Relaxed crystal structures

Ca2PbI6 (R-3m), relaxed in optB86b-vdW:
{"group": "R-3m", "cell": {"a": 4.479, "c": 63.138}, "sites": [["Ca", "6c", 0, 0, 0.4452], ["Pb", "3a", 0, 0, 0], ["I", "6c", 0, 0, 0.0839], ["I", "6c", 0, 0, 0.1935], ["I", "6c", 0, 0, 0.3025]]}

CaHI (P4/nmm), relaxed in optB86b-vdW:
{"group": "P4/nmm", "origin": 1, "cell": {"a": 3.991, "c": 8.724}, "sites": [["H", "2a", 0, 0, 0], ["Ca", "2c", 0, 0.5, 0.1381], ["I", "2c", 0, 0.5, 0.6813]]}

TlCaI3 (Cmcm), relaxed in optB86b-vdW:
{"group": "Cmcm", "cell": {"a": 4.513, "b": 14.881, "c": 11.58}, "sites": [["Ca", "4a", 0, 0, 0], ["Tl", "4c", 0, 0.2545, 0.25], ["I", "4c", 0, 0.9289, 0.25], ["I", "8f", 0, 0.6393, 0.0537]]}

Ca3Sb2I6 (R-3m), relaxed in optB86b-vdW:
{"group": "R-3m", "cell": {"a": 4.356, "c": 77.414}, "sites": [["Ca", "3b", 0, 0, 0.5], ["Ca", "6c", 0, 0, 0.4088], ["Sb", "6c", 0, 0, 0.3234], ["I", "6c", 0, 0, 0.0519], ["I", "6c", 0, 0, 0.2343], ["I", "6c", 0, 0, 0.1431]]}

CaSnI4 (Pmm2), relaxed in optB86b-vdW:
{"group": "Pmm2", "cell": {"a": 4.446, "b": 6.341, "c": 8.717}, "sites": [["Sn", "1a", 0, 0, 0.1525], ["Ca", "1d", 0.5, 0.5, 0.8257], ["I", "1b", 0, 0.5, 0.0969], ["I", "1c", 0.5, 0, 0.8635], ["I", "1c", 0.5, 0, 0.3871], ["I", "1b", 0, 0.5, 0.5945]]}

Ca3Hg2I6 (R-3m), relaxed in optB86b-vdW:
{"group": "R-3m", "cell": {"a": 4.429, "c": 77.139}, "sites": [["Ca", "3b", 0, 0, 0.5], ["Ca", "6c", 0, 0, 0.4095], ["Hg", "6c", 0, 0, 0.32], ["I", "6c", 0, 0, 0.0529], ["I", "6c", 0, 0, 0.234], ["I", "6c", 0, 0, 0.1435]]}

Ca2In3I7 (Immm), relaxed in optB86b-vdW:
{"group": "Immm", "cell": {"a": 4.552, "b": 6.611, "c": 32.742}, "sites": [["In", "2a", 0, 0, 0], ["In", "4i", 0.5, 0.5, 0.0805], ["Ca", "4i", 0, 0, 0.1605], ["I", "2d", 0, 0.5, 0], ["I", "4j", 0.5, 0, 0.087], ["I", "4j", 0, 0.5, 0.1535], ["I", "4j", 0.5, 0, 0.2193]]}

InI (Fm-3m), relaxed in optB86b-vdW:
{"group": "Fm-3m", "cell": {"a": 6.902}, "sites": [["In", "4a", 0, 0, 0], ["I", "4b", 0.5, 0.5, 0.5]]}

CaSnI4 (Pmma), relaxed in optB86b-vdW:
{"group": "Pmma", "cell": {"a": 12.714, "b": 4.462, "c": 8.632}, "sites": [["Sn", "2a", 0, 0, 0], ["Ca", "2f", 0.25, 0.5, 0.2933], ["I", "2e", 0.25, 0, 0.0173], ["I", "2e", 0.25, 0, 0.5275], ["I", "4j", 0.0025, 0.5, 0.2608]]}

CaGeI4 (Pmma), relaxed in optB86b-vdW:
{"group": "Pmma", "cell": {"a": 12.12, "b": 4.34, "c": 8.655}, "sites": [["Ge", "2a", 0, 0, 0], ["Ca", "2f", 0.25, 0.5, 0.2833], ["I", "2e", 0.25, 0, 0.0082], ["I", "2e", 0.25, 0, 0.5216], ["I", "4j", -0.0071, 0.5, 0.242]]}

CaAuI (P4/nmm), relaxed in optB86b-vdW:
{"group": "P4/nmm", "origin": 1, "cell": {"a": 4.339, "c": 8.852}, "sites": [["Au", "2a", 0, 0, 0], ["Ca", "2c", 0, 0.5, 0.2311], ["I", "2c", 0, 0.5, 0.6376]]}

CaPbI4 (Pmma), relaxed in optB86b-vdW:
{"group": "Pmma", "cell": {"a": 12.902, "b": 4.5, "c": 8.658}, "sites": [["Pb", "2a", 0, 0, 0], ["Ca", "2f", 0.25, 0.5, 0.2993], ["I", "2e", 0.25, 0, 0.0245], ["I", "2e", 0.25, 0, 0.5315], ["I", "4j", 0.0056, 0.5, 0.2654]]}
